Relaxed structures: P63/mmc WSe2(0001) on C2/m NiPS3(001)

6 cells of WSe2(0001) on 1 of NiPS3(001), with [1-100] along [100]; the film is strained by +1.5% and +1.5% in the plane and −0.4% along its normal. The learned potential PET-MAD placed the film on the substrate, for up to three pairs of terminations. DFT then relaxed up to 6 Å on each side of the interface, with the rest of the substrate held and the rest of the film rigid, and the same atoms of each slab alone.

The interface (16 Ni, 16 P, 48 S, 48 Se and 24 W atoms), relaxed in r2SCAN+rVV10:
152
Lattice="5.8008 0 0 0 10.0412 0 0 0 61.44" pbc="T T F"
S 2.509 0.794 6.638
S 5.338 2.51 6.63
S 2.509 4.227 6.638
S 5.409 5.814 6.638
S 2.437 7.531 6.63
S 5.409 9.248 6.638
P 1.52 2.51 7.081
P 4.42 7.531 7.081
Ni 4.413 0.839 8.16
Ni 4.413 4.181 8.16
Ni 1.512 5.86 8.16
Ni 1.512 9.202 8.16
P 1.505 2.51 9.239
P 4.405 7.531 9.239
S 0.516 0.794 9.682
S 3.488 2.51 9.69
S 0.516 4.227 9.682
S 3.416 5.814 9.682
S 0.587 7.531 9.69
S 3.416 9.248 9.682
S 4.422 0.794 12.968
S 1.45 2.51 12.96
S 4.422 4.227 12.968
S 1.521 5.814 12.968
S 4.35 7.531 12.96
S 1.521 9.248 12.968
P 3.433 2.51 13.41
P 0.532 7.531 13.41
Ni 0.525 0.839 14.49
Ni 0.525 4.181 14.49
Ni 3.425 5.86 14.49
Ni 3.425 9.202 14.49
P 3.418 2.51 15.569
P 0.517 7.531 15.569
S 2.429 0.794 16.012
S 5.401 2.51 16.02
S 2.429 4.227 16.012
S 5.329 5.814 16.012
S 2.5 7.531 16.02
S 5.329 9.248 16.012
S 0.534 0.794 19.297
S 3.363 2.51 19.289
S 0.534 4.227 19.297
S 3.434 5.814 19.297
S 0.462 7.531 19.289
S 3.434 9.248 19.297
P 5.345 2.51 19.74
P 2.445 7.531 19.74
Ni 2.438 0.839 20.819
Ni 2.438 4.181 20.819
Ni 5.338 5.86 20.819
Ni 5.338 9.202 20.819
P 5.331 2.51 21.899
P 2.43 7.531 21.899
S 4.342 0.794 22.341
S 1.513 2.51 22.349
S 4.342 4.227 22.341
S 1.441 5.814 22.341
S 4.413 7.531 22.349
S 1.441 9.248 22.341
S 2.448 0.789 25.62
S 5.269 2.51 25.614
S 2.448 4.231 25.62
S 5.349 5.81 25.621
S 2.369 7.531 25.615
S 5.349 9.252 25.621
P 1.456 2.51 26.06
P 4.357 7.531 26.061
Ni 4.35 0.839 27.145
Ni 4.349 4.181 27.145
Ni 1.45 5.86 27.145
Ni 1.449 9.202 27.145
P 1.447 2.51 28.223
P 4.348 7.531 28.223
S 0.452 0.79 28.668
S 3.431 2.51 28.675
S 0.452 4.23 28.668
S 3.353 5.81 28.668
S 0.532 7.53 28.675
S 3.352 9.251 28.668
Se 2.404 0.822 31.897
Se 5.305 2.495 31.897
Se 2.404 4.168 31.897
Se 5.304 5.842 31.897
Se 2.405 7.516 31.897
Se 5.305 9.189 31.897
W 4.338 0.821 33.543
W 1.437 2.495 33.544
W 4.338 4.168 33.543
W 1.437 5.842 33.543
W 4.338 7.516 33.544
W 1.437 9.189 33.543
Se 2.404 0.821 35.19
Se 5.304 2.495 35.19
Se 2.404 4.169 35.19
Se 5.305 5.842 35.19
Se 2.404 7.516 35.19
Se 5.305 9.189 35.19
Se 0.461 0.819 38.466
Se 3.361 2.493 38.466
Se 0.461 4.166 38.466
Se 3.361 5.84 38.466
Se 0.461 7.513 38.466
Se 3.361 9.187 38.466
W 4.327 0.82 40.116
W 1.427 2.493 40.116
W 4.327 4.167 40.116
W 1.427 5.84 40.116
W 4.327 7.514 40.116
W 1.427 9.188 40.116
Se 0.46 0.82 41.767
Se 3.361 2.494 41.767
Se 0.46 4.167 41.767
Se 3.361 5.841 41.767
Se 0.46 7.514 41.767
Se 3.361 9.188 41.767
Se 4.335 0.83 44.984
Se 1.435 2.503 44.984
Se 4.335 4.177 44.984
Se 1.435 5.85 44.984
Se 4.335 7.524 44.984
Se 1.435 9.197 44.984
W 0.469 0.829 46.633
W 3.369 2.502 46.633
W 0.469 4.176 46.633
W 3.369 5.849 46.633
W 0.469 7.523 46.633
W 3.369 9.197 46.633
Se 4.336 0.828 48.284
Se 1.435 2.502 48.284
Se 4.336 4.176 48.284
Se 1.435 5.849 48.284
Se 4.336 7.523 48.284
Se 1.435 9.196 48.284
Se 0.474 0.824 51.612
Se 3.375 2.498 51.612
Se 0.474 4.171 51.612
Se 3.375 5.845 51.612
Se 0.474 7.518 51.612
Se 3.375 9.192 51.612
W 4.34 0.825 53.255
W 1.44 2.499 53.255
W 4.34 4.172 53.255
W 1.44 5.846 53.255
W 4.34 7.519 53.255
W 1.44 9.193 53.255
Se 0.476 0.825 54.903
Se 3.376 2.499 54.903
Se 0.476 4.172 54.903
Se 3.376 5.846 54.903
Se 0.476 7.519 54.903
Se 3.376 9.193 54.903

The strained slab of P63/mmc WSe2(0001) alone (48 Se and 24 W atoms), relaxed in r2SCAN+rVV10:
72
Lattice="5.8008 0 0 0 10.0412 0 0 0 36" pbc="T T F"
Se 2.392 0.82 6.497
Se 5.292 2.493 6.497
Se 2.392 4.167 6.497
Se 5.292 5.84 6.497
Se 2.392 7.514 6.497
Se 5.292 9.188 6.497
W 4.325 0.82 8.145
W 1.425 2.493 8.145
W 4.325 4.167 8.144
W 1.425 5.84 8.145
W 4.325 7.514 8.144
W 1.425 9.188 8.144
Se 2.392 0.82 9.791
Se 5.292 2.494 9.791
Se 2.392 4.167 9.791
Se 5.292 5.84 9.79
Se 2.392 7.514 9.791
Se 5.292 9.188 9.79
Se 0.456 0.818 13.026
Se 3.357 2.492 13.026
Se 0.456 4.165 13.026
Se 3.357 5.839 13.026
Se 0.456 7.512 13.026
Se 3.357 9.186 13.026
W 4.323 0.819 14.676
W 1.422 2.493 14.676
W 4.323 4.166 14.676
W 1.422 5.84 14.676
W 4.323 7.513 14.676
W 1.422 9.187 14.676
Se 0.456 0.819 16.327
Se 3.356 2.493 16.327
Se 0.456 4.166 16.327
Se 3.356 5.84 16.327
Se 0.456 7.513 16.327
Se 3.356 9.187 16.327
Se 4.331 0.829 19.544
Se 1.43 2.502 19.544
Se 4.331 4.176 19.544
Se 1.43 5.849 19.544
Se 4.331 7.523 19.544
Se 1.43 9.196 19.544
W 0.464 0.828 21.193
W 3.365 2.502 21.193
W 0.464 4.175 21.193
W 3.365 5.849 21.193
W 0.464 7.522 21.193
W 3.365 9.196 21.193
Se 4.331 0.828 22.845
Se 1.431 2.501 22.845
Se 4.331 4.175 22.845
Se 1.431 5.848 22.845
Se 4.331 7.522 22.845
Se 1.431 9.195 22.845
Se 0.47 0.823 26.172
Se 3.37 2.497 26.172
Se 0.47 4.17 26.172
Se 3.37 5.844 26.172
Se 0.47 7.517 26.172
Se 3.37 9.191 26.172
W 4.336 0.824 27.816
W 1.436 2.498 27.816
W 4.336 4.171 27.816
W 1.436 5.845 27.816
W 4.336 7.519 27.816
W 1.436 9.192 27.816
Se 0.472 0.824 29.463
Se 3.372 2.498 29.463
Se 0.472 4.171 29.463
Se 3.372 5.845 29.463
Se 0.472 7.519 29.463
Se 3.372 9.192 29.463
